Relaxed surfaces of Pt4Ni7Te (I4/mmm)

Miller indices refer to the conventional cell with roughly a = 3.8 Å, c = 48.2 Å. A slab's termination, or an adsorbate's site, needn't be the most stable one. Unless it was free, the lattice is the bulk crystal's, which may come from another functional.

A (001) slab with H added as an adsorbate (HNi28Pt16Te4, net moment 26 μB), relaxed in r2SCAN with the first 42 atoms held:
49
Lattice="3.762 3.762 0 -3.762 3.762 0 0 0 35.4455" pbc="T T F"
Te 0 0 5.869
Te 0 3.762 5.869
Ni 0 1.881 7.526
Ni -1.881 3.762 7.526
Ni 1.881 3.762 7.526
Ni 0 5.643 7.526
Pt 0 0 9.267
Ni -1.881 1.881 9.306
Ni 1.881 1.881 9.306
Pt 0 3.762 9.267
Ni 0 1.881 10.994
Ni -1.881 3.762 10.994
Ni 1.881 3.762 10.994
Ni 0 5.643 10.994
Pt 0 0 12.825
Pt -1.881 1.881 12.811
Pt 1.881 1.881 12.811
Pt 0 3.762 12.825
Ni 0 1.881 14.648
Ni -1.881 3.762 14.648
Ni 1.881 3.762 14.648
Ni 0 5.643 14.648
Pt 0 0 16.473
Pt -1.881 1.881 16.473
Pt 1.881 1.881 16.473
Pt 0 3.762 16.473
Ni 0 1.881 18.298
Ni -1.881 3.762 18.298
Ni 1.881 3.762 18.298
Ni 0 5.643 18.298
Pt 0 0 20.12
Pt -1.881 1.881 20.135
Pt 1.881 1.881 20.135
Pt 0 3.762 20.12
Ni 0 1.881 21.951
Ni -1.881 3.762 21.951
Ni 1.881 3.762 21.951
Ni 0 5.643 21.951
Ni -1.881 1.881 23.639
Ni 1.881 1.881 23.639
Pt 0 0 23.678
Pt 0 3.762 23.678
H -1.869 1.869 25.378
Ni -0.018 1.881 25.448
Ni -1.881 3.746 25.447
Ni 1.881 3.78 25.448
Ni 0.016 5.643 25.447
Te -3.761 3.761 27.1
Te 0 3.762 27.1

A (001) slab with CO added as an adsorbate (CNi28OPt16Te4, net moment 27.4 μB), relaxed in r2SCAN with the first 42 atoms held:
50
Lattice="3.762 3.762 0 -3.762 3.762 0 0 0 35.4455" pbc="T T F"
Te 0 0 5.869
Te 0 3.762 5.869
Ni 0 1.881 7.526
Ni -1.881 3.762 7.526
Ni 1.881 3.762 7.526
Ni 0 5.643 7.526
Pt 0 0 9.267
Ni -1.881 1.881 9.306
Ni 1.881 1.881 9.306
Pt 0 3.762 9.267
Ni 0 1.881 10.994
Ni -1.881 3.762 10.994
Ni 1.881 3.762 10.994
Ni 0 5.643 10.994
Pt 0 0 12.825
Pt -1.881 1.881 12.811
Pt 1.881 1.881 12.811
Pt 0 3.762 12.825
Ni 0 1.881 14.648
Ni -1.881 3.762 14.648
Ni 1.881 3.762 14.648
Ni 0 5.643 14.648
Pt 0 0 16.473
Pt -1.881 1.881 16.473
Pt 1.881 1.881 16.473
Pt 0 3.762 16.473
Ni 0 1.881 18.298
Ni -1.881 3.762 18.298
Ni 1.881 3.762 18.298
Ni 0 5.643 18.298
Pt 0 0 20.12
Pt -1.881 1.881 20.135
Pt 1.881 1.881 20.135
Pt 0 3.762 20.12
Ni 0 1.881 21.951
Ni -1.881 3.762 21.951
Ni 1.881 3.762 21.951
Ni 0 5.643 21.951
Ni -1.881 1.881 23.639
Ni 1.881 1.881 23.639
Pt 0 0 23.678
Pt 0 3.762 23.678
Ni 0 1.882 25.417
Ni -1.88 3.762 25.418
Ni 1.881 3.761 25.418
Ni 0 5.642 25.419
Te 0 0.001 27.073
Te 0.001 3.761 27.075
C -0.19 6.083 30.797
O 0.108 6.985 31.401
